Relaxed structures from a DFT study of the reaction Ru(tmm)(CO)3* → Ru(CH2C(CH)CH2)(CO)3* + H* on Ru/Si-terminated CsCl-type RuSi(110) precovered with 2.4 tmm per nm²

They can include metastable forms and reference structures, such as a clean host or a free molecule. Learned potentials proposed many of the starting structures, and made any amorphous part.

A slab (C16H24Ru56Si56), relaxed in rev-vdW-DF2 with the first 56 atoms held:
152
Lattice="14.3579 0 0 -4.786 11.8446 0 0 0 27.5" pbc="T T F"
Si 3.59 0 6
Si 10.768 0 6
Ru 1.196 0.846 6
Ru 8.375 0.846 6
Si 5.982 1.692 6
Si 13.161 1.692 6
Ru 3.59 2.538 6
Ru 10.768 2.538 6
Si 1.196 3.384 6
Si 8.375 3.384 6
Ru -1.196 4.23 6
Ru 5.982 4.23 6
Si 3.59 5.076 6
Si 10.768 5.076 6
Ru 1.196 5.922 6
Ru 8.375 5.922 6
Si -1.196 6.768 6
Si 5.982 6.768 6
Ru 3.59 7.614 6
Ru 10.768 7.614 6
Si 1.197 8.46 6
Si 8.375 8.46 6
Ru -1.196 9.306 6
Ru 5.982 9.306 6
Si -3.59 10.152 6
Si 3.59 10.152 6
Ru 1.197 10.999 6
Ru 8.375 10.999 6
Si 0 0 8.072
Si 7.179 0 8.072
Ru 4.786 0.846 8.072
Ru 11.965 0.846 8.072
Si 2.393 1.692 8.072
Si 9.572 1.692 8.072
Ru 0 2.538 8.072
Ru 7.179 2.538 8.072
Si 4.786 3.384 8.072
Si 11.965 3.384 8.072
Ru 2.393 4.23 8.072
Ru 9.572 4.23 8.072
Si 0 5.076 8.072
Si 7.179 5.076 8.072
Ru -2.393 5.922 8.072
Ru 4.786 5.922 8.072
Si 2.393 6.768 8.072
Si 9.572 6.768 8.072
Ru 0 7.614 8.072
Ru 7.179 7.614 8.072
Si -2.393 8.46 8.072
Si 4.786 8.46 8.072
Ru 2.393 9.306 8.072
Ru 9.572 9.306 8.072
Si 0 10.152 8.072
Si 7.179 10.152 8.072
Ru -2.393 10.999 8.072
Ru 4.786 10.999 8.072
Ru 1.212 0.796 10.071
Ru 8.36 0.841 10.113
Si 13.174 1.699 10.149
Ru 3.621 2.521 10.07
Ru 10.722 2.551 10.102
Ru -1.252 4.233 10.072
Ru 6.01 4.197 10.067
Si 3.589 5.076 10.138
Ru 8.431 5.919 10.072
Ru 1.17 5.955 10.067
Ru 3.558 7.631 10.069
Ru 10.815 7.601 10.102
Si 8.363 8.454 10.149
Ru -1.181 9.312 10.113
Ru 5.967 9.356 10.071
Ru 1.197 10.998 10.114
Ru 8.375 10.999 10.073
Si 3.561 0.008 10.245
Si 10.791 0.01 10.197
Si 5.964 1.701 10.217
Si 1.202 3.39 10.175
Si 8.355 3.407 10.247
Si 10.768 5.076 10.234
Si -1.176 6.745 10.248
Si 5.977 6.762 10.174
Si 1.215 8.451 10.217
Si -3.612 10.143 10.197
Si 3.617 10.145 10.245
Ru 12.031 0.875 12.106
Ru 0.013 2.524 12.08
Ru 2.405 4.269 12.083
Ru 4.774 5.884 12.082
Ru 7.167 7.628 12.079
Ru 9.506 9.278 12.106
Si 0.036 0.007 12.226
Si 7.134 0.041 12.172
Ru 4.72 0.814 12.225
Si 9.628 1.679 12.17
Ru 7.171 2.536 12.226
Si 4.764 3.371 12.245
Ru 9.553 4.222 12.229
Ru -2.375 5.93 12.229
Si 2.413 6.781 12.245
Ru 0.006 7.616 12.226
Si -2.449 8.474 12.17
Ru 2.46 9.337 12.225
Si 0.045 10.111 12.171
Si 7.144 10.146 12.226
Ru -2.41 10.94 12.224
Ru 4.803 11.058 12.223
Si 12.003 3.396 12.267
Si 9.535 6.757 12.266
Si 2.353 1.844 12.671
Si 0.069 4.962 12.658
Si 7.111 5.191 12.654
Si 4.829 8.312 12.667
C 4.529 0.466 14.438
C 2.655 9.676 14.438
C 7.358 2.608 14.473
C 9.419 4.04 14.488
C -2.243 6.112 14.489
C -0.185 7.548 14.472
C -2.362 10.948 14.499
C 4.751 11.051 14.499
C 3.091 0.358 14.569
C 2.318 1.613 14.617
C 8 3.883 14.591
C 0.017 5.064 14.621
C 7.16 5.092 14.618
C -0.825 6.271 14.592
C 4.872 8.541 14.613
C 4.092 9.793 14.567
H 2.115 10.583 14.731
H 0.276 11.397 14.726
H 8.933 0.072 14.781
H 7.971 1.753 14.776
H 10.016 3.166 14.77
H 11.516 6.986 14.769
H -0.8 8.402 14.773
H -1.763 10.078 14.782
H 4.946 1.352 14.922
H 6.346 2.573 14.88
H 9.795 4.979 14.897
H 11.739 5.173 14.897
H 0.826 7.586 14.882
H 2.246 8.784 14.92
H -3.393 10.91 14.859
H 5.782 11.095 14.859
H 1.294 1.508 14.994
H -0.472 4.176 15.039
H 6.154 4.943 15.025
H 1.022 5.215 15.03
H 7.65 5.98 15.035
H 5.898 8.652 14.984
H 2.849 2.443 15.099
H 4.348 7.709 15.099
